Relaxed structures from a DFT study of As on Ga's site at the As core of the 90° Shockley partial in GaAs (F-43m)

They can include metastable forms and reference structures, such as a clean host or a free molecule. Learned potentials proposed many of the starting structures, and made any amorphous part.

Carriers that the clean core traps (288 As and 288 Ga atoms, charge +2), relaxed in r2SCAN:
576
Lattice="19.6274 -19.6999 0.0151 21.968 19.6999 -0.0305 0 0 16.0337" pbc="T T T"
Ga 22.724 -15.988 0.009
As 15.68 -13.531 0.009
As 22.622 -13.534 0.006
Ga 18 -12.708 0.01
As 10.981 -10.257 0.021
As 17.969 -10.248 0.007
Ga 20.287 -9.432 0.005
As 20.322 -6.973 0.005
As 27.201 -6.989 0
Ga 22.64 -6.151 0.002
Ga 29.505 -6.2 0.018
Ga 8.6 -6.129 0.015
Ga 15.701 -6.145 0.001
As 8.509 -3.665 0.017
As 15.825 -3.686 -0.001
As 22.76 -3.691 0
As 29.561 -3.743 0.011
Ga 3.815 -2.873 0.011
Ga 18.185 -2.871 0.002
As 18.521 -0.425 0.001
Ga 1.114 0.423 0.009
As 35.448 2.825 0.002
As 21.141 2.874 -0.005
As 14.351 3.001 -0.004
Ga 23.474 3.71 -0.008
Ga 37.758 3.712 -0.014
Ga 16.642 3.754 -0.004
As 30.602 6.102 0.029
As 16.709 6.187 0.005
As 23.583 6.165 -0.004
Ga 19.005 6.994 -0.003
Ga 25.914 6.975 0
Ga 32.939 6.953 -0.002
As 12.133 9.413 -0.011
As 19.024 9.439 0.002
As 25.949 9.437 -0.003
Ga 14.431 10.208 0.027
Ga 21.322 10.265 -0.007
Ga 28.275 10.255 0.009
As 21.283 12.721 -0.011
As 28.25 12.722 -0.007
Ga 16.689 13.465 -0.01
Ga 23.587 13.541 -0.014
As 23.477 15.999 -0.024
Ga 18.851 16.798 -0.022
As 3.467 -0.417 0.061
Ga 7.896 0.426 0.07
Ga 30.587 3.616 0.083
As 14.404 12.645 0.068
Ga 31.872 -3.015 0.214
Ga 13.898 0.618 0.244
As 32.432 -0.626 0.723
Ga 11.622 0.617 1.335
As 34.725 -0.617 1.74
Ga 12.176 -6.065 1.947
As 12.235 -3.577 1.862
As 28.787 -0.476 1.946
Ga 24.324 0.428 1.93
As 10.965 2.935 1.904
As 16.986 -16.816 2.008
Ga 19.288 -15.98 2.012
As 19.17 -13.53 2.011
As 26.043 -13.501 1.99
Ga 14.471 -12.746 2.015
Ga 21.473 -12.709 2.008
As 14.466 -10.263 2.009
As 21.438 -10.256 2.006
As 28.306 -10.255 1.991
Ga 30.616 -9.505 2.003
Ga 9.817 -9.4 2.029
Ga 16.8 -9.435 2.014
Ga 23.74 -9.43 2.007
As 30.606 -7.079 2.008
As 16.84 -6.966 2.019
As 23.767 -6.979 2.005
As 9.829 -6.906 2.015
Ga 19.176 -6.154 2.011
Ga 26.072 -6.173 2.001
As 5.025 -3.676 2.023
As 19.302 -3.693 2.016
As 26.163 -3.717 1.997
Ga 35.106 -3.036 2.007
Ga 21.641 -2.859 2.001
Ga 28.468 -2.933 2.012
Ga 14.672 -2.825 1.982
As 21.966 -0.41 1.981
Ga 17.483 0.429 2.021
Ga 39.281 0.434 1.966
As 4.237 2.875 1.999
As 17.713 2.878 2.003
As 24.635 2.874 1.985
Ga 34.156 3.572 2.007
Ga 20.023 3.705 2
Ga 27.01 3.67 1.995
Ga 6.488 3.764 1.963
Ga 13.212 3.825 1.978
As 27.088 6.138 1.999
As 34.101 6.072 1.994
As 13.269 6.24 2.005
As 20.128 6.158 2.002
Ga 29.436 6.939 2.039
Ga 8.701 7.016 1.95
Ga 15.576 6.987 2.011
Ga 22.438 6.989 2.001
As 15.581 9.421 2.026
As 22.473 9.446 2
As 29.463 9.427 2.013
Ga 17.873 10.241 2.007
Ga 24.788 10.268 2
As 17.834 12.689 2.006
As 24.762 12.73 1.994
Ga 20.12 13.524 1.995
Ga 27.08 13.56 1.999
As 20.008 15.978 1.983
Ga 22.289 16.814 1.978
As 21.975 19.273 1.978
Ga 32.891 -6.301 2.115
Ga 7.345 -2.81 2.06
As 15.178 -0.405 2.064
Ga 4.638 0.431 2.057
As 31.709 2.77 2.136
As 32.854 -3.87 2.238
As 7.027 -0.354 2.199
Ga 31.032 0.396 2.452
As 11.759 -0.371 3.67
Ga 11.171 -2.77 3.918
As 38.085 -0.43 3.91
Ga 27.642 0.405 3.9
Ga 35.697 0.416 3.877
Ga 9.857 3.813 3.935
As 9.845 6.239 3.948
As 20.44 -16.822 4.016
Ga 22.727 -15.985 4.016
As 15.677 -13.542 4.014
As 22.616 -13.538 4.013
Ga 17.998 -12.716 4.013
Ga 24.906 -12.715 4.008
As 10.982 -10.267 4.026
As 17.971 -10.258 4.013
As 24.864 -10.272 4.009
Ga 27.159 -9.475 3.999
Ga 13.304 -9.395 4.005
Ga 20.289 -9.439 4.011
As 20.326 -6.981 4.01
As 27.157 -7.043 4.006
As 13.324 -6.904 3.985
Ga 29.466 -6.334 4.011
Ga 22.639 -6.153 4.007
Ga 15.68 -6.116 4.02
Ga 8.672 -6.021 4.026
As 29.458 -3.919 4
As 36.239 -3.767 4.03
As 22.756 -3.697 4.003
As 15.774 -3.646 4.03
As 8.694 -3.509 4.028
Ga 3.789 -2.885 4.017
Ga 18.157 -2.853 4.016
Ga 25.072 -2.876 3.998
As 3.455 -0.428 4.016
As 25.341 -0.422 3.971
Ga 1.13 0.427 3.994
Ga 20.863 0.426 4.013
As 28.148 2.827 4.022
As 14.29 2.884 3.965
As 21.151 2.874 4.001
As 35.419 2.857 3.994
As 7.574 2.993 3.988
Ga 16.588 3.696 4.004
Ga 23.487 3.705 3.993
Ga 37.757 3.701 3.976
As 16.683 6.147 4.014
As 23.595 6.166 3.999
Ga 32.94 6.939 4.007
Ga 12.138 7.023 4.006
Ga 18.985 6.967 4.006
Ga 25.927 6.986 4
As 12.129 9.447 4.011
As 19.013 9.417 4.007
As 25.97 9.456 4
Ga 14.44 10.197 4.038
Ga 21.312 10.252 4.004
Ga 28.301 10.292 4.009
As 21.274 12.708 3.999
As 28.306 12.778 3.998
Ga 16.69 13.482 4.018
Ga 23.576 13.53 3.995
As 23.459 15.986 3.985
Ga 18.854 16.818 3.979
As 18.505 -0.407 4.063
Ga 14.061 0.421 4.059
Ga 30.57 3.609 4.13
As 30.596 6.095 4.071
As 14.423 12.625 4.078
Ga 31.668 -3.044 4.242
Ga 8.053 0.609 4.262
As 31.151 -0.64 4.771
Ga 10.321 0.612 5.35
As 28.847 -0.624 5.759
As 34.782 -0.481 5.924
Ga 39.253 0.422 5.925
As 10.944 2.93 5.915
As 16.962 -16.824 6.015
Ga 19.272 -15.991 6.018
As 19.16 -13.538 6.021
As 26.043 -13.5 6.024
Ga 14.508 -12.704 6.018
Ga 21.466 -12.718 6.019
As 21.43 -10.264 6.018
As 28.308 -10.256 6.004
As 14.485 -10.236 6.007
Ga 30.61 -9.481 6.032
Ga 9.817 -9.404 6.029
Ga 16.815 -9.425 6.015
Ga 23.731 -9.441 6.011
As 30.604 -7.053 6.039
As 16.852 -6.964 6.01
As 23.754 -6.993 6.013
As 9.828 -6.911 6.027
Ga 19.186 -6.152 6.012
Ga 26.059 -6.203 6.011
Ga 12.173 -6.065 6.008
As 26.124 -3.757 6.011
As 5.003 -3.702 6.013
As 19.31 -3.694 6.009
As 12.226 -3.572 6.004
Ga 28.424 -3.028 5.985
Ga 21.648 -2.863 6.009
Ga 35.08 -2.945 6.017
Ga 7.315 -2.833 6.014
As 21.972 -0.415 6.013
Ga 4.485 0.434 6.04
Ga 24.297 0.44 5.994
As 4.234 2.886 6.007
As 17.697 2.869 6.011
As 24.617 2.883 6.006
Ga 13.234 3.729 5.974
Ga 20.017 3.694 6.004
Ga 26.976 3.697 5.999
Ga 34.237 3.689 6.036
Ga 6.498 3.765 6.018
As 13.257 6.172 5.995
As 20.124 6.151 6.009
As 27.076 6.158 6.012
As 34.155 6.15 6.01
Ga 8.707 7.01 5.968
Ga 15.557 6.966 6.019
Ga 22.437 6.978 6.003
Ga 29.42 6.967 6.047
As 15.575 9.405 6.039
As 22.471 9.436 6.006
As 29.457 9.445 6.021
Ga 17.871 10.223 6.011
Ga 24.787 10.255 6.004
As 17.841 12.669 6.01
As 24.754 12.716 5.998
Ga 20.119 13.529 6.001
Ga 27.071 13.539 5.996
As 20.009 15.987 5.988
Ga 22.291 16.824 5.988
As 21.981 19.284 5.961
Ga 32.9 -6.29 6.092
Ga 14.638 -2.794 6.057
As 6.78 -0.412 6.098
Ga 17.332 0.427 6.067
As 31.91 2.822 6.149
As 32.868 -3.857 6.171
As 14.933 -0.342 6.195
Ga 32.553 0.441 6.457
As 10.191 -0.398 7.673
Ga 10.827 -2.796 7.919
As 25.499 -0.421 7.935
Ga 27.895 0.418 7.895
Ga 35.934 0.391 7.88
Ga 9.871 3.781 7.933
As 20.435 -16.823 8.023
Ga 22.724 -15.988 8.026
As 15.68 -13.531 8.026
As 22.622 -13.534 8.023
Ga 18 -12.708 8.027
Ga 24.903 -12.674 8.017
As 10.981 -10.257 8.037
As 17.969 -10.248 8.024
As 24.878 -10.234 8.017
Ga 13.313 -9.421 8.015
Ga 20.287 -9.432 8.022
Ga 27.182 -9.435 8.008
As 20.322 -6.973 8.022
As 27.201 -6.989 8.017
As 13.353 -6.946 7.993
Ga 22.64 -6.151 8.019
Ga 29.505 -6.2 8.035
Ga 8.6 -6.129 8.032
Ga 15.701 -6.145 8.018
As 36.23 -3.794 8.004
As 8.509 -3.665 8.034
As 15.825 -3.686 8.016
As 22.76 -3.691 8.017
As 29.561 -3.743 8.028
Ga 3.814 -2.873 8.027
Ga 18.185 -2.871 8.019
Ga 25.081 -2.863 8.009
As 18.522 -0.425 8.018
As 38.232 -0.437 7.963
Ga 1.114 0.423 8.026
Ga 20.848 0.427 8.001
As 35.448 2.825 8.019
As 7.625 2.891 8.001
As 21.141 2.874 8.011
As 28.184 2.856 7.98
As 14.351 3.001 8.012
Ga 23.474 3.71 8.009
Ga 37.758 3.712 8.003
Ga 16.643 3.754 8.013
As 30.602 6.102 8.046
As 9.839 6.21 7.967
As 16.709 6.188 8.022
As 23.583 6.164 8.013
Ga 12.139 6.985 7.997
Ga 19.006 6.994 8.014
Ga 25.914 6.975 8.017
Ga 32.939 6.953 8.015
As 12.133 9.413 8.006
As 19.024 9.439 8.019
As 25.949 9.437 8.014
Ga 14.431 10.207 8.043
Ga 21.322 10.265 8.01
Ga 28.275 10.255 8.026
As 21.283 12.721 8.006
As 28.25 12.722 8.01
Ga 16.689 13.464 8.007
Ga 23.586 13.541 8.003
As 23.477 15.999 7.993
Ga 18.852 16.798 7.995
As 3.466 -0.418 8.078
Ga 7.897 0.425 8.085
Ga 30.587 3.617 8.099
As 14.404 12.645 8.085
Ga 31.872 -3.016 8.231
Ga 13.898 0.618 8.262
As 32.432 -0.626 8.74
Ga 11.623 0.618 9.348
As 34.726 -0.618 9.756
As 12.235 -3.576 9.879
Ga 24.324 0.428 9.947
As 10.966 2.935 9.92
As 16.986 -16.816 10.025
Ga 19.288 -15.98 10.029
As 19.17 -13.53 10.027
As 26.043 -13.501 10.007
Ga 14.471 -12.746 10.032
Ga 21.473 -12.709 10.025
As 14.466 -10.263 10.026
As 21.438 -10.256 10.023
As 28.306 -10.256 10.008
Ga 30.615 -9.505 10.02
Ga 9.817 -9.4 10.045
Ga 16.8 -9.435 10.031
Ga 23.74 -9.43 10.024
As 30.605 -7.08 10.025
As 16.84 -6.966 10.035
As 23.767 -6.979 10.022
As 9.829 -6.906 10.032
Ga 19.176 -6.154 10.028
Ga 26.072 -6.173 10.018
Ga 12.176 -6.065 9.964
As 5.025 -3.676 10.04
As 19.302 -3.693 10.033
As 26.163 -3.717 10.014
Ga 35.106 -3.037 10.024
Ga 21.641 -2.859 10.018
Ga 28.468 -2.933 10.029
Ga 14.672 -2.824 9.999
As 28.787 -0.476 9.962
As 21.966 -0.41 9.998
Ga 17.484 0.429 10.039
Ga 39.28 0.434 9.984
As 4.237 2.875 10.015
As 17.714 2.878 10.02
As 24.635 2.874 10.002
Ga 34.156 3.572 10.023
Ga 20.023 3.705 10.017
Ga 27.01 3.669 10.012
Ga 6.489 3.764 9.979
Ga 13.213 3.825 9.994
As 27.088 6.138 10.016
As 34.102 6.072 10.011
As 13.269 6.24 10.022
As 20.128 6.158 10.019
Ga 8.701 7.016 9.967
Ga 15.576 6.987 10.028
Ga 22.438 6.989 10.018
As 15.581 9.421 10.043
As 22.473 9.446 10.017
As 29.463 9.427 10.03
Ga 17.873 10.241 10.024
Ga 24.788 10.268 10.017
As 17.833 12.689 10.023
As 24.762 12.73 10.011
Ga 20.119 13.524 10.012
Ga 27.08 13.56 10.016
As 20.008 15.978 10
Ga 22.289 16.814 9.995
As 21.975 19.273 9.995
Ga 32.89 -6.301 10.131
Ga 7.345 -2.811 10.076
As 15.178 -0.405 10.082
Ga 4.638 0.431 10.074
Ga 29.436 6.939 10.056
As 7.027 -0.354 10.215
As 31.708 2.77 10.152
As 32.854 -3.871 10.255
Ga 31.032 0.396 10.468
As 11.757 -0.37 11.686
Ga 11.17 -2.77 11.935
As 38.083 -0.43 11.927
Ga 27.642 0.404 11.918
Ga 35.696 0.416 11.893
As 20.44 -16.822 12.033
Ga 22.727 -15.985 12.033
As 15.677 -13.542 12.031
As 22.616 -13.538 12.03
Ga 17.998 -12.716 12.03
Ga 24.906 -12.715 12.025
As 10.982 -10.267 12.042
As 17.971 -10.258 12.03
As 24.864 -10.272 12.025
Ga 27.159 -9.475 12.016
Ga 13.304 -9.395 12.022
Ga 20.289 -9.439 12.028
As 20.326 -6.982 12.027
As 27.157 -7.043 12.022
As 13.324 -6.904 12.002
Ga 29.466 -6.334 12.028
Ga 22.639 -6.153 12.024
Ga 15.68 -6.116 12.036
Ga 8.672 -6.022 12.042
As 29.458 -3.92 12.017
As 36.238 -3.767 12.047
As 22.756 -3.697 12.02
As 15.774 -3.646 12.047
As 8.694 -3.509 12.045
Ga 3.789 -2.885 12.033
Ga 18.157 -2.853 12.033
Ga 25.072 -2.876 12.015
As 3.456 -0.428 12.033
As 25.341 -0.422 11.988
Ga 1.13 0.427 12.011
Ga 20.864 0.426 12.03
As 28.148 2.827 12.039
As 14.29 2.884 11.981
As 21.151 2.874 12.018
As 35.419 2.857 12.01
As 7.574 2.993 12.004
Ga 16.589 3.696 12.02
Ga 23.487 3.705 12.01
Ga 37.756 3.701 11.992
Ga 9.857 3.812 11.951
As 16.683 6.147 12.03
As 9.845 6.238 11.965
As 23.595 6.166 12.016
Ga 32.94 6.939 12.024
Ga 12.138 7.022 12.023
Ga 18.985 6.967 12.022
Ga 25.927 6.985 12.017
As 12.129 9.447 12.027
As 19.013 9.417 12.024
As 25.97 9.455 12.016
Ga 21.312 10.252 12.021
Ga 28.301 10.292 12.025
As 21.274 12.708 12.016
As 28.306 12.778 12.014
Ga 16.69 13.482 12.035
Ga 23.576 13.53 12.012
As 23.459 15.986 12.002
Ga 18.853 16.818 11.996
As 18.506 -0.407 12.08
Ga 14.06 0.421 12.075
Ga 30.57 3.609 12.147
As 30.596 6.095 12.088
Ga 14.44 10.197 12.055
As 14.423 12.625 12.095
Ga 31.667 -3.044 12.259
Ga 8.051 0.609 12.277
As 31.151 -0.64 12.786
Ga 10.322 0.612 13.369
As 28.847 -0.624 13.777
As 34.781 -0.481 13.942
Ga 39.252 0.423 13.942
As 10.944 2.931 13.932
As 16.962 -16.823 14.031
Ga 19.272 -15.991 14.035
As 19.16 -13.538 14.038
As 26.043 -13.5 14.041
Ga 14.508 -12.704 14.035
Ga 21.466 -12.718 14.036
As 21.43 -10.264 14.035
As 28.308 -10.256 14.021
As 14.485 -10.236 14.023
Ga 30.61 -9.481 14.048
Ga 9.817 -9.404 14.046
Ga 16.815 -9.425 14.032
Ga 23.731 -9.441 14.028
As 16.852 -6.964 14.027
As 23.754 -6.993 14.03
As 9.829 -6.911 14.044
Ga 19.186 -6.152 14.029
Ga 26.058 -6.203 14.028
Ga 12.173 -6.065 14.025
As 26.124 -3.757 14.027
As 5.004 -3.702 14.03
As 19.31 -3.695 14.026
As 12.226 -3.572 14.021
Ga 28.424 -3.028 14.002
Ga 21.648 -2.864 14.026
Ga 35.08 -2.945 14.034
Ga 7.316 -2.834 14.03
As 21.972 -0.416 14.03
Ga 24.297 0.44 14.011
As 4.234 2.886 14.024
As 17.697 2.869 14.028
As 24.617 2.883 14.023
Ga 13.235 3.73 13.991
Ga 20.017 3.694 14.02
Ga 26.976 3.697 14.016
Ga 6.498 3.765 14.035
As 13.257 6.172 14.012
As 20.124 6.151 14.025
As 27.077 6.158 14.029
As 34.155 6.151 14.027
Ga 8.707 7.009 13.985
Ga 15.557 6.966 14.036
Ga 22.437 6.978 14.02
As 22.471 9.436 14.023
As 29.457 9.445 14.038
Ga 17.871 10.224 14.028
Ga 24.787 10.255 14.021
As 17.841 12.669 14.026
As 24.754 12.716 14.015
Ga 20.119 13.529 14.018
Ga 27.071 13.539 14.013
As 20.008 15.987 14.004
Ga 22.291 16.823 14.004
As 21.981 19.284 13.978
As 30.604 -7.053 14.055
Ga 32.899 -6.29 14.109
Ga 14.638 -2.795 14.073
As 6.782 -0.413 14.115
Ga 4.486 0.435 14.056
Ga 17.332 0.427 14.083
Ga 34.237 3.689 14.053
Ga 29.421 6.967 14.064
As 15.575 9.405 14.056
As 32.867 -3.857 14.188
As 14.933 -0.342 14.211
As 31.91 2.823 14.166
Ga 32.552 0.441 14.472
As 10.191 -0.399 15.693
Ga 10.828 -2.797 15.936
Ga 27.895 0.418 15.912
Ga 35.933 0.391 15.898
As 20.435 -16.823 16.04
Ga 24.903 -12.675 16.034
As 24.878 -10.234 16.034
Ga 13.313 -9.422 16.032
Ga 27.181 -9.435 16.025
As 13.353 -6.946 16.009
As 36.229 -3.794 16.021
Ga 25.081 -2.863 16.026
As 25.499 -0.421 15.952
As 38.232 -0.438 15.98
Ga 20.848 0.427 16.018
As 7.625 2.891 16.018
As 28.184 2.856 15.997
Ga 9.871 3.781 15.95
As 9.839 6.21 15.984
Ga 12.139 6.985 16.014
